Relaxed surfaces of TlPO3 (P-421c)

Miller indices refer to the conventional cell with roughly a = 7.8 Å, c = 11.2 Å. A slab's termination, or an adsorbate's site, needn't be the most stable one. Unless it was free, the lattice is the bulk crystal's, which may come from another functional.

A (101) slab (48 O, 16 P and 16 Tl atoms), relaxed in r2SCAN with the first 34 atoms held:
80
Lattice="7.6127 0 0 0 13.4995 0 0 0 25.9586" pbc="T T F"
O 6.109 9.456 10.525
P 2.131 1.5 10.594
O 0.428 7.867 10.742
O 2.91 8.041 10.811
P 6.447 7.962 11.015
P 1.675 8.848 11.003
O 0.896 1.973 11.276
Tl 0 4.529 11.251
P 4.972 1.811 11.424
O 3.378 2.1 11.413
Tl 3.806 11.737 11.564
Tl 3.806 5.522 11.929
Tl 0 12.272 11.929
O 5.268 0.475 12.007
O 5.56 3.03 12.055
O 1.509 9.642 12.256
O 6.151 7.906 12.472
O 2.344 12.964 13.487
O 5.315 11.228 13.702
O 1.753 4.34 13.904
Tl 0 1.848 14.029
O 1.462 6.895 13.952
Tl 3.806 8.598 14.029
Tl 0 9.133 14.395
O 7.184 5.27 14.545
P 1.166 5.559 14.535
Tl 3.806 2.841 14.707
O 4.702 5.397 14.683
P 2.641 12.907 14.943
P 5.482 12.021 14.956
O 6.717 12.828 15.148
O 4.235 13.003 15.216
P 5.937 5.87 15.364
O 2.302 11.413 15.433
O 2.192 3.869 7.278
O 5.431 1.848 7.42
Tl 0.253 5.579 7.638
O 1.741 8.589 7.663
O 1.417 11.172 7.682
Tl 3.665 12.472 7.978
Tl 7.595 0.044 8.054
O 7.157 9.553 8.249
P 1.149 9.813 8.245
Tl 3.881 7.323 8.313
O 4.686 9.908 8.465
P 5.514 2.716 8.614
P 2.664 3.696 8.67
O 4.269 3.724 8.778
O 6.73 3.55 8.873
O 2.31 2.191 9.143
P 5.993 10.22 9.111
O 6.284 11.668 9.39
O 2.184 4.695 9.686
O 1.485 9.942 9.823
O 5.306 1.693 9.864
O 5.842 6.94 10.117
O 2.263 0.036 10.297
O 6.07 7.335 15.662
O 2.035 0.43 15.842
O 1.5 5.677 16.095
O 5.291 10.928 16.135
O 5.991 2.675 16.273
O 2.478 9.202 16.569
O 6.117 5.179 16.815
P 2.186 10.65 16.847
O 2.923 3.82 17.086
O 0.462 3.646 17.18
P 6.47 3.674 17.289
P 1.708 4.654 17.345
O 0.88 10.962 17.493
Tl 0.074 0.047 17.645
P 4.956 11.057 17.714
O 3.35 11.317 17.709
Tl 3.789 7.327 17.904
Tl 7.471 8.397 17.98
Tl 4.059 1.791 18.32
O 5.223 9.697 18.276
O 5.548 12.28 18.295
O 1.625 5.522 18.538
O 5.999 3.501 18.681

A (102) slab (72 O, 24 P and 24 Tl atoms), relaxed in r2SCAN with the first 68 atoms held:
120
Lattice="7.6127 0 0 0 18.8705 0 0 0 30.4982" pbc="T T F"
P 5.937 7.741 11.48
Tl 0 1.705 11.652
Tl 0 11.14 11.652
O 5.315 13.346 11.697
O 5.56 0.023 11.91
O 1.504 7.283 12.103
O 2.344 15.055 12.073
O 6.104 9.02 12.232
O 0.428 5.021 12.284
O 2.91 5.163 12.407
Tl 3.806 2.415 12.622
P 6.447 5.02 12.574
O 6.109 6.592 12.609
P 1.675 5.86 12.857
P 5.482 13.677 13.144
O 2.302 12.944 13.392
P 2.641 14.516 13.427
Tl 0 17.121 13.378
O 6.717 14.373 13.594
O 4.235 14.515 13.716
O 2.297 10.517 13.769
O 6.151 4.482 13.928
O 5.31 12.253 13.898
O 1.753 0.643 14.09
O 1.509 6.19 14.303
Tl 3.806 8.396 14.348
Tl 3.806 17.832 14.348
P 2.131 11.796 14.521
O 2.053 15.187 14.625
Tl 0 8.779 14.871
O 7.184 1.306 15.005
O 1.462 3.036 14.987
P 1.166 1.582 15.091
O 4.702 1.38 15.177
O 0.896 12.014 15.321
P 4.972 11.812 15.407
O 5.268 10.359 15.511
O 3.378 12.088 15.493
Tl 3.806 4.615 15.627
O 5.859 17.078 15.873
P 5.937 1.598 15.977
Tl 0 4.998 16.15
Tl 0 14.433 16.15
O 5.315 7.204 16.195
O 5.56 12.752 16.408
O 1.504 1.141 16.6
O 2.344 8.912 16.57
O 6.104 2.877 16.729
O 0.428 17.749 16.782
O 2.91 17.891 16.904
O 6.109 0.45 17.107
Tl 3.806 15.143 17.12
P 6.447 17.749 17.071
P 1.675 18.588 17.354
P 5.482 7.534 17.641
O 2.302 6.802 17.889
P 2.641 8.374 17.925
Tl 0 10.979 17.876
O 6.717 8.231 18.091
O 4.235 8.373 18.214
O 2.297 4.374 18.266
O 5.31 6.111 18.395
O 6.151 17.21 18.425
O 1.753 13.371 18.588
O 1.509 0.048 18.801
Tl 3.806 2.254 18.846
Tl 3.806 11.689 18.846
P 2.131 5.654 19.018
Tl 7.584 2.559 6.897
O 5.48 0.671 7.195
O 2.289 2.348 7.813
P 5.549 0.875 8.65
O 2.304 0.135 8.949
P 2.691 1.704 9.084
O 6.768 1.561 9.198
O 4.291 1.685 9.252
O 2.357 16.539 9.307
O 5.353 18.312 9.401
O 1.793 6.889 9.583
Tl 3.753 5.162 9.795
Tl 3.973 14.631 9.848
P 2.173 17.837 10.022
O 2.21 2.246 10.391
Tl 0.159 15.332 10.384
O 7.159 7.461 10.496
P 1.141 7.73 10.594
O 1.35 9.225 10.607
O 4.663 7.602 10.725
O 0.918 17.955 10.835
P 5.002 17.936 10.91
O 3.405 18.139 11.012
Tl 3.7 10.154 11.146
O 5.332 16.478 11.058
O 5.818 4.361 11.401
O 2.012 9.033 19.097
Tl 7.506 3.24 19.352
O 1.526 15.787 19.44
O 7.211 14.126 19.486
P 1.196 14.328 19.588
O 4.724 14.309 19.663
O 0.857 5.792 19.774
O 5.156 4.169 19.891
P 4.948 5.664 19.904
O 3.352 5.933 20.002
O 6.016 11.148 20.107
Tl 3.965 16.932 20.114
P 5.979 14.427 20.476
Tl 7.56 8.232 20.703
Tl 0.167 17.634 20.65
O 5.599 6.505 20.915
O 1.547 13.953 21.097
O 0.485 11.709 21.246
O 6.163 15.726 21.192
O 2.962 11.833 21.301
P 6.498 11.69 21.414
O 6.11 13.26 21.549
P 1.743 12.519 21.848
O 6.095 11.046 22.685
O 1.673 12.723 23.303
Tl 3.777 10.835 23.601
